Relaxed surfaces of CdHf16C12Ga4Ta2Bi4 (P-3m1)

Miller indices refer to the conventional cell with roughly a = 3.3 Å, c = 67.7 Å. A slab's termination, or an adsorbate's site, needn't be the most stable one. Unless it was free, the lattice is the bulk crystal's, which may come from another functional.

A (0001) slab (4 Bi, 12 C, 1 Cd, 4 Ga, 16 Hf and 2 Ta atoms), relaxed in r2SCAN+rVV10 with the first 33 atoms held:
39
Lattice="3.2977 0 0 -1.6488 2.8559 0 0 0 78.7387" pbc="T T F"
Hf 0 1.904 12.561
C 0 0 13.913
Hf 1.649 0.952 15.105
Ga 0 1.904 17.239
Ga 1.649 0.952 19.003
Hf 0 1.904 21.137
C 0 0 22.329
Hf 1.649 0.952 23.681
C 0 1.904 25.074
Hf 0 0 26.231
Bi 1.649 0.952 28.742
Bi 0 0 32.49
Hf 1.649 0.952 35.003
C 0 1.904 36.161
Ta 0 0 37.434
C 1.649 0.952 38.704
Hf 0 1.904 39.876
Ga 0 0 42.079
Hf 0 1.904 44.29
C 1.649 0.952 45.454
Hf 0 0 46.835
C 0 1.904 48.216
Hf 1.649 0.952 49.376
Cd 0 0 51.865
Hf 0 1.904 54.353
C 1.649 0.952 55.513
Hf 0 0 56.894
C 0 1.904 58.275
Hf 1.649 0.952 59.439
Ga 0 0 61.65
Hf 1.649 0.952 63.853
C 0 1.904 65.025
Ta 0 0 66.295
Bi 0 1.904 7.501
Hf 0 0 10.016
C 1.649 0.952 11.167
C 1.649 0.952 67.57
Hf 0 1.904 68.72
Bi 0 0 71.239

A (10-12) slab (16 Bi, 48 C, 4 Cd, 16 Ga, 64 Hf and 8 Ta atoms), relaxed in r2SCAN+rVV10 with the first 62 atoms held:
156
Lattice="3.2977 0 0 0 67.728 0 0 0 26.5481" pbc="T T F"
Hf 1.649 59.618 11.131
Hf 0 4.53 11.245
C 1.649 15.246 11.197
C 1.649 37.575 11.176
Hf 0 27.762 11.301
Hf 0 50.284 11.296
Hf 1.649 41.463 11.505
C 1.649 63.531 11.462
Ga 0 9.269 11.646
C 0 53.972 11.608
Ga 0 32.423 11.695
Hf 1.649 1.918 11.979
Ta 0 13.897 12.038
Hf 0 36.307 12.024
Bi 1.649 47.7 12.033
C 1.649 26.294 12.132
C 0 60.698 12.177
C 1.649 5.826 12.31
C 0 40.23 12.356
Ta 1.649 52.626 12.45
Bi 0 18.823 12.455
Hf 1.649 30.216 12.464
Hf 0 64.606 12.508
Ga 1.649 34.101 12.792
Ga 1.649 57.255 12.841
C 1.649 12.552 12.879
C 0 2.993 13.026
Hf 0 25.06 12.983
Hf 1.649 16.24 13.191
Hf 1.649 38.762 13.187
Hf 1.649 61.994 13.242
C 0 28.949 13.312
C 0 51.277 13.291
Hf 0 6.905 13.357
Bi 1.649 43.805 13.614
Hf 0 54.979 13.604
Hf 0 11.304 13.729
Bi 1.649 22.478 13.719
Cd 1.649 67.005 13.667
C 0 15.006 14.042
C 0 37.334 14.021
Hf 0 59.377 13.976
Hf 1.649 4.289 14.091
Hf 1.649 27.521 14.146
Hf 1.649 50.043 14.142
C 0 63.29 14.307
Hf 0 41.222 14.35
Ga 1.649 9.028 14.492
Ga 1.649 32.182 14.541
C 1.649 53.731 14.454
Hf 0 1.677 14.825
Ta 1.649 13.657 14.883
Hf 1.649 36.066 14.869
Bi 0 47.459 14.878
C 0 26.053 14.977
C 1.649 60.457 15.023
C 0 5.585 15.156
C 1.649 39.989 15.201
Bi 1.649 18.583 15.3
Hf 0 29.976 15.309
Ta 0 52.386 15.295
Hf 1.649 64.365 15.354
Bi 1.649 43.836 7.311
Hf 1.649 16.315 7.467
Hf 1.649 62.36 7.707
C 0 51.789 7.88
Bi 1.649 23.106 7.953
Hf 0 55.599 8.1
Hf 0 11.779 8.197
Cd 1.649 67.579 8.176
C 0 15.237 8.334
Hf 0 59.76 8.31
Hf 1.649 50.62 8.408
Hf 1.649 4.709 8.554
Hf 1.649 28.046 8.6
C 0 37.666 8.578
C 0 63.629 8.575
Hf 0 41.63 8.665
C 1.649 54.425 8.811
Ga 1.649 9.559 8.933
Bi 1.649 18.842 8.897
Ga 1.649 32.675 8.925
Bi 0 47.98 8.936
Hf 1.649 36.553 9.131
Hf 0 2.159 9.188
C 0 26.662 9.262
C 1.649 60.877 9.314
C 0 5.973 9.428
Ta 1.649 14.073 9.364
C 1.649 40.548 9.53
Hf 0 30.494 9.641
Ta 0 52.899 9.564
Hf 1.649 64.765 9.612
Ga 0 34.341 9.928
Hf 1.649 25.354 10.039
C 0 12.753 10.135
Ga 0 57.529 10.093
C 1.649 3.257 10.188
Hf 0 16.509 10.334
Hf 0 38.968 10.284
Hf 1.649 7.119 10.434
C 1.649 51.54 10.446
Hf 0 62.186 10.42
C 1.649 29.194 10.46
Bi 0 44.074 10.53
Bi 0 22.651 10.73
Hf 1.649 11.519 10.949
Hf 1.649 55.267 10.866
Cd 0 67.217 10.855
C 0 12.289 15.735
Ga 0 33.872 15.705
Ga 0 57.013 15.691
Hf 1.649 24.813 15.83
C 1.649 2.752 15.87
Hf 0 38.509 15.992
Hf 0 16 16.098
C 1.649 50.989 16.088
Hf 0 61.756 16.124
Hf 1.649 6.65 16.154
C 1.649 28.721 16.157
Cd 0 66.758 16.427
Hf 1.649 54.701 16.465
Hf 1.649 10.996 16.654
Bi 0 43.494 16.744
C 1.649 14.794 16.813
C 1.649 37.101 16.865
Hf 0 3.988 16.999
Hf 0 27.33 17.026
Hf 0 49.708 16.963
Hf 1.649 59.242 16.974
Bi 0 22.316 17.135
Ga 0 8.778 17.169
Hf 1.649 40.921 17.21
C 1.649 63.22 17.222
Ga 0 31.931 17.415
C 0 53.39 17.371
Ta 0 13.349 17.577
C 0 60.297 17.635
Hf 1.649 1.384 17.7
Hf 0 35.818 17.707
C 1.649 25.757 17.839
Ta 1.649 52.105 17.843
Hf 0 64.258 18.019
C 1.649 5.47 18.056
C 0 39.659 18.057
Bi 0 18.227 18.173
Hf 1.649 29.725 18.205
C 1.649 12.317 18.254
Ga 1.649 56.766 18.274
C 0 2.372 18.415
Ga 1.649 33.619 18.399
Hf 0 24.749 18.696
Hf 1.649 38.269 18.712
Hf 0 6.516 18.842
C 0 28.608 18.753
Bi 1.649 49.738 19.591

A (01-11) slab (16 Bi, 48 C, 4 Cd, 16 Ga, 64 Hf and 8 Ta atoms), relaxed in r2SCAN+rVV10 with the first 58 atoms held:
156
Lattice="3.2977 0 0 -1.6488 67.5471 0 0 0 26.2271" pbc="T T F"
Hf 1.649 30.901 10.983
Ta 0 53.25 10.99
C 0 6.566 11.06
C 1.649 26.968 11.149
Hf 0 2.648 11.226
Bi 0 48.311 11.199
Hf 0 42.057 11.464
C 1.649 64.063 11.485
C 1.649 15.891 11.618
C 0 38.159 11.629
Hf 1.649 60.14 11.651
Hf 1.649 12.179 11.775
Hf 1.649 55.73 11.838
Hf 1.649 7.769 11.962
C 0 29.751 11.984
C 1.649 52.018 11.995
C 1.649 3.846 12.128
Hf 0 25.852 12.149
Bi 0 19.598 12.414
Hf 0 65.262 12.387
C 1.649 40.941 12.464
Ta 0 14.659 12.623
Hf 1.649 37.008 12.63
C 0 61.344 12.553
Ga 0 10.018 12.819
Ga 1.649 33.114 12.795
C 0 54.599 12.838
Hf 0 5.267 13.02
Hf 1.649 28.44 12.993
Hf 0 50.902 12.995
Cd 0 0.241 13.233
Bi 1.649 23.383 13.207
Bi 0 44.647 13.26
Hf 1.649 62.764 13.446
Hf 1.649 17.129 13.471
Hf 0 39.59 13.474
C 1.649 13.431 13.628
Ga 1.649 58.012 13.647
Ga 0 34.916 13.671
Hf 0 31.022 13.836
Ta 1.649 53.371 13.843
C 1.649 6.686 13.913
C 0 27.089 14.003
Hf 1.649 2.768 14.079
Bi 1.649 48.432 14.052
Hf 1.649 42.178 14.317
C 0 64.184 14.338
C 0 16.012 14.471
C 1.649 38.279 14.482
Hf 0 60.261 14.504
Hf 0 12.3 14.628
Hf 0 55.851 14.691
Hf 0 7.89 14.815
C 1.649 29.871 14.838
C 0 52.139 14.848
C 0 3.967 14.981
Hf 1.649 25.973 15.003
Hf 1.649 65.383 15.241
Bi 0 41.655 5.962
Bi 1.649 23.181 7.416
Cd 0 0.15 7.701
Hf 1.649 16.579 7.742
Hf 0 39.376 7.942
Hf 1.649 62.54 7.915
Ga 0 34.324 8.058
C 1.649 13.108 8.241
Hf 0 31.064 8.291
Bi 1.649 48.333 8.314
Ta 1.649 53.173 8.417
Hf 1.649 2.554 8.476
C 1.649 6.595 8.491
C 0 26.885 8.533
Hf 1.649 41.937 8.595
Ga 1.649 57.818 8.559
C 0 63.891 8.633
C 1.649 38.1 8.733
C 0 15.746 8.814
Hf 0 60.052 8.83
Hf 0 12.025 8.936
Bi 1.649 19.231 8.904
C 1.649 29.938 9.026
Hf 0 55.596 8.962
Hf 0 7.679 9.074
Hf 1.649 25.803 9.128
C 0 51.969 9.119
C 0 3.642 9.265
Hf 1.649 65.125 9.529
C 0 40.813 9.616
Hf 0 36.906 9.681
C 1.649 61.279 9.711
Ta 1.649 14.456 9.77
C 1.649 54.476 10.037
Hf 1.649 5.201 10.115
Ga 1.649 9.904 10.103
Hf 0 28.32 10.067
Bi 1.649 44.448 10.131
Hf 1.649 50.788 10.088
Bi 0 23.155 10.22
Ga 0 32.992 10.212
Cd 1.649 0.118 10.424
Hf 0 17.036 10.618
Hf 0 62.638 10.631
Ga 1.649 34.835 10.726
Hf 1.649 39.488 10.663
C 0 13.288 10.806
Ga 0 57.901 10.836
C 0 41.029 15.334
Ta 1.649 14.767 15.4
Bi 1.649 19.842 15.399
Hf 0 37.156 15.389
C 1.649 61.483 15.408
Ga 1.649 10.125 15.628
Ga 0 33.186 15.741
C 1.649 54.742 15.658
Hf 1.649 5.383 15.836
Hf 0 28.553 15.806
Hf 1.649 50.997 15.846
Cd 1.649 0.381 16.085
Ga 1.649 35.055 16.154
Bi 1.649 44.792 16.269
C 0 13.561 16.407
Hf 0 17.259 16.361
Hf 1.649 39.702 16.411
Ga 0 58.128 16.363
Hf 0 62.846 16.369
Bi 0 23.632 16.502
Ta 0 53.573 16.694
C 0 6.739 16.761
Hf 1.649 31.122 16.782
Hf 0 2.87 16.91
C 1.649 27.238 16.858
Hf 0 42.227 17.242
C 1.649 16.063 17.306
C 1.649 64.451 17.252
C 0 38.071 17.394
Hf 1.649 60.358 17.386
Hf 1.649 12.438 17.487
Bi 0 48.811 17.527
Hf 1.649 56.003 17.529
Hf 1.649 7.96 17.642
C 0 29.93 17.727
C 1.649 52.286 17.652
C 1.649 4.088 17.825
Ga 0 10.209 17.887
Hf 0 26.175 17.886
C 1.649 41.189 17.922
Hf 0 65.598 17.893
Ta 0 14.861 18.009
C 0 61.435 17.976
Hf 1.649 36.934 18.112
Bi 0 19.664 18.212
C 0 54.921 18.226
Ga 1.649 33.752 18.334
Hf 0 5.452 18.54
Hf 1.649 28.663 18.533
Hf 0 51.456 18.726
